Relaxed crystal structures

GaGeS (R-3m), relaxed in r2SCAN+rVV10:
{"group": "R-3m", "cell": {"a": 3.765, "c": 32.451}, "sites": [["Ga", "6c", 0, 0, 0.2553], ["Ge", "6c", 0, 0, 0.1808], ["S", "6c", 0, 0, 0.3815]]}

GaAsBr (P-3m1), relaxed in r2SCAN+rVV10:
{"group": "P-3m1", "cell": {"a": 4.046, "c": 11.521}, "sites": [["Ga", "2d", "1/3", "2/3", 0.1743], ["As", "2c", 0, 0, 0.1053], ["Br", "2d", "1/3", "2/3", 0.372]]}

GaAsBr (P63/mmc), relaxed in r2SCAN+rVV10:
{"group": "P6_3/mmc", "cell": {"a": 4.038, "c": 23.093}, "sites": [["Ga", "4f", "1/3", "2/3", 0.1624], ["As", "4e", 0, 0, 0.1971], ["Br", "4f", "1/3", "2/3", 0.0639]]}

GaAsBr (R-3m), relaxed in r2SCAN+rVV10:
{"group": "R-3m", "cell": {"a": 4.046, "c": 34.556}, "sites": [["Ga", "6c", 0, 0, 0.2752], ["As", "6c", 0, 0, 0.0351], ["Br", "6c", 0, 0, 0.2093]]}

GaPBr (P-3m1), relaxed in r2SCAN+rVV10:
{"group": "P-3m1", "cell": {"a": 3.898, "c": 11.314}, "sites": [["Ga", "2d", "1/3", "2/3", 0.1674], ["P", "2c", 0, 0, 0.0973], ["Br", "2d", "1/3", "2/3", 0.3681]]}

GaGeSe (P-3m1), relaxed in r2SCAN+rVV10:
{"group": "P-3m1", "cell": {"a": 3.867, "c": 22.279}, "sites": [["Ge", "2c", 0, 0, 0.0547], ["Ge", "2d", "1/3", "2/3", 0.0936], ["Ga", "2d", "1/3", "2/3", 0.2023], ["Se", "2d", "1/3", "2/3", 0.7484], ["Se", "2d", "1/3", "2/3", 0.3961], ["Ga", "2c", 0, 0, 0.4456]]}
